Relaxed structures from a DFT study of these cases:
- a 2-atom Ti cluster on Ru(0001), with a full layer of H in fcc hollows
- a single Ti adatom on Ru(0001), with a full layer of H in fcc hollows
- a 3-atom Ti cluster on Ru(0001), with a full layer of H in fcc hollows

They can include metastable forms and reference structures, such as a clean host or a free molecule. Learned potentials proposed many of the starting structures, and made any amorphous part.

A slab (H16Ru64Ti3), relaxed in PBEsol with the first 32 atoms held:
83
Lattice="10.788 0 0 -5.394 9.3427 0 0 0 25.9" pbc="T T F"
Ru -0.002 1.559 2
Ru 2.695 1.559 2
Ru 5.392 1.559 2
Ru 8.089 1.559 2
Ru -1.35 3.894 2
Ru 1.347 3.894 2
Ru 4.044 3.894 2
Ru 6.741 3.894 2
Ru -2.699 6.23 2
Ru -0.002 6.23 2
Ru 2.695 6.23 2
Ru 5.392 6.23 2
Ru -4.047 8.566 2
Ru -1.35 8.566 2
Ru 1.347 8.566 2
Ru 4.044 8.566 2
Ru 1.347 0.78 4.126
Ru 4.044 0.78 4.126
Ru 6.741 0.78 4.126
Ru 9.438 0.78 4.126
Ru -0.002 3.116 4.126
Ru 2.695 3.116 4.126
Ru 5.392 3.116 4.126
Ru 8.089 3.116 4.126
Ru -1.35 5.452 4.126
Ru 1.347 5.452 4.126
Ru 4.044 5.452 4.126
Ru 6.741 5.452 4.126
Ru -2.699 7.787 4.126
Ru -0.002 7.787 4.126
Ru 2.695 7.787 4.126
Ru 5.392 7.787 4.126
Ru 2.689 1.541 6.222
Ru 0.002 1.574 6.188
Ru 5.395 1.562 6.209
Ru 8.092 1.564 6.233
Ru -1.357 3.895 6.208
Ru 1.35 3.889 6.239
Ru 4.044 3.897 6.21
Ru -2.7 6.236 6.227
Ru -0.003 6.22 6.236
Ru 2.691 6.222 6.229
Ru -4.05 8.575 6.196
Ru -1.354 8.557 6.215
Ru 1.356 8.568 6.188
Ru 4.048 8.566 6.238
Ru 6.74 3.892 6.25
Ru 5.39 6.231 6.255
Ru 6.756 0.788 8.294
Ru 9.443 0.777 8.337
Ru 5.401 3.111 8.309
Ru 8.085 3.103 8.331
Ru 4.061 5.441 8.31
Ru 6.732 5.438 8.335
Ru 0.083 7.775 8.294
Ru 2.692 7.798 8.326
Ru 5.39 7.779 8.346
Ru 4.143 0.717 8.38
Ru 1.312 0.773 8.388
Ru 2.792 3.041 8.392
Ru -0.039 3.075 8.359
Ru 1.407 5.441 8.434
Ru -1.374 5.5 8.434
Ru -2.736 7.806 8.415
H -0.058 4.66 9.344
H 0.022 0.018 9.423
H 8.111 0.007 9.356
H -1.333 2.344 9.414
H 6.745 2.326 9.356
H 8.081 4.64 9.362
H 5.394 4.669 9.365
H -4.041 7.015 9.419
H 4.045 7.022 9.352
H 1.266 7.079 9.437
H 4.567 0.571 10.027
H 3.276 2.91 10.027
H 2.012 5.282 9.996
H -1.34 5.808 10.093
Ti 1.34 3.423 10.2
Ti -1.349 7.782 10.203
Ti 2.595 0.877 10.297
H 1.682 2.058 11.466
H -2.21 8.855 11.486
